Relaxed structures: KRhS2

In KRhS2, every K atom was replaced by Na, Rb or Cs. Each began in the structure of KRhS2, and the atoms and the lattice relaxed within its symmetry.

KRhS2 (R-3m), relaxed in r2SCAN (VASP):
{"group": "R-3m", "cell": {"a": 3.681, "c": 20.399}, "sites": [["K", "3a", 0, 0, 0], ["Rh", "3b", 0, 0, 0.5], ["S", "6c", 0, 0, 0.2229]]}

KRhS2 (R-3m), relaxed in PBEsol (VASP):
{"group": "R-3m", "cell": {"a": 3.671, "c": 19.932}, "sites": [["K", "3a", 0, 0, 0], ["Rh", "3b", 0, 0, 0.5], ["S", "6c", 0, 0, 0.222]]}

KRhS2 (R-3m), relaxed in AM05 (Quantum ESPRESSO):
{"group": "R-3m", "cell": {"a": 3.676, "c": 20.022}, "sites": [["K", "3a", 0, 0, 0], ["Rh", "3b", 0, 0, 0.5], ["S", "6c", 0, 0, 0.2215]]}

NaRhS2 (R-3m), relaxed in r2SCAN (VASP):
{"group": "R-3m", "cell": {"a": 3.609, "c": 18.686}, "sites": [["Na", "3a", 0, 0, 0], ["Rh", "3b", 0, 0, 0.5], ["S", "6c", 0, 0, 0.2306]]}

CsRhS2 (R-3m), relaxed in AM05 (Quantum ESPRESSO):
{"group": "R-3m", "cell": {"a": 3.739, "c": 21.499}, "sites": [["Cs", "3a", 0, 0, 0], ["Rh", "3b", 0, 0, 0.5], ["S", "6c", 0, 0, 0.2158]]}

RbRhS2 (R-3m), held on the lattice of KRhS2, relaxed in r2SCAN (VASP):
{"group": "R-3m", "cell": {"a": 3.681, "c": 20.399}, "sites": [["Rb", "3a", 0, 0, 0], ["Rh", "3b", 0, 0, 0.5], ["S", "6c", 0, 0, 0.2212]]}

RbRhS2 (R-3m), held on the lattice of KRhS2, relaxed in PBEsol (VASP):
{"group": "R-3m", "cell": {"a": 3.671, "c": 19.932}, "sites": [["Rb", "3a", 0, 0, 0], ["Rh", "3b", 0, 0, 0.5], ["S", "6c", 0, 0, 0.2205]]}
